Relaxed structures from a DFT study of Si2H6 adsorbed on Si(100)-(2×1), with one H on each dimer atom

They can include metastable forms and reference structures, such as a clean host or a free molecule. Learned potentials proposed many of the starting structures, and made any amorphous part.

A slab (H30Si58), relaxed in r2SCAN+rVV10 with the first 32 atoms held:
88
Lattice="10.8715 0 0 0 10.8715 0 0 0 31" pbc="T T F"
H 0.806 0.806 5.006
H 6.239 0.804 5
H 1.912 1.912 5.006
H 7.35 1.914 5
H 3.524 3.524 5.006
H 8.957 3.522 5
H 4.63 4.63 5.006
H 10.068 4.632 5
H 0.804 6.239 5
H 6.242 6.242 5.006
H 7.348 7.348 5.006
H 1.914 7.35 5
H 3.522 8.957 5
H 8.959 8.959 5.006
H 4.632 10.068 5
H 10.066 10.066 5.006
Si 0 0 5.928
Si 5.436 0 5.928
Si 2.718 2.718 5.928
Si 8.154 2.718 5.928
Si 0 5.436 5.928
Si 5.436 5.436 5.928
Si 2.718 8.154 5.928
Si 8.154 8.154 5.928
Si 4.077 1.359 7.287
Si 9.513 1.359 7.287
Si 1.359 4.077 7.287
Si 6.795 4.077 7.287
Si 4.077 6.795 7.287
Si 9.513 6.795 7.287
Si 1.359 9.513 7.287
Si 6.795 9.513 7.287
Si 8.133 0.024 8.644
Si 5.46 2.696 8.644
Si 10.848 2.739 8.643
Si 8.177 5.412 8.644
Si 2.694 5.462 8.643
Si 0.024 8.132 8.645
Si 5.409 8.178 8.642
Si 2.74 10.848 8.645
Si 1.357 1.357 9.92
Si 4.078 4.082 9.914
Si 6.79 6.795 9.913
Si 9.516 9.515 9.92
Si 6.798 1.359 10.083
Si 9.514 4.075 10.083
Si 1.361 6.798 10.086
Si 4.074 9.511 10.086
Si 2.716 2.724 11.225
Si 5.435 5.438 11.235
Si 8.148 8.156 11.223
Si 0.004 10.869 11.244
Si 5.436 -0.001 11.478
Si 8.157 2.718 11.486
Si 0.002 5.435 11.48
Si 2.717 8.154 11.496
Si 9.591 1.284 12.733
Si 4.002 1.44 12.707
Si 1.437 4.003 12.724
Si 6.721 4.154 12.724
Si 4.156 6.718 12.735
Si 9.431 6.871 12.707
Si 6.869 9.437 12.721
Si 1.284 9.588 12.747
Si 2.219 0.523 13.938
Si 0.51 2.218 13.95
Si 4.931 3.22 13.937
Si 3.231 4.922 13.944
Si 7.651 5.945 13.94
Si 5.949 7.648 13.946
Si 10.343 8.658 13.935
Si 8.652 10.368 13.945
H 2.644 0.179 15.326
H 0.138 2.603 15.344
H 5.305 2.835 15.33
H 2.86 5.281 15.344
H 8.04 5.571 15.332
H 5.584 8.028 15.343
H 10.67 8.242 15.33
H 8.271 10.737 15.34
H 2.657 8.276 15.451
H 0.203 10.583 16.577
Si 2.25 8.141 16.876
H 1.382 6.944 17.006
Si 1.109 10.048 17.627
H 3.474 7.924 17.693
H 2.061 0.248 18.009
H 0.289 9.693 18.816
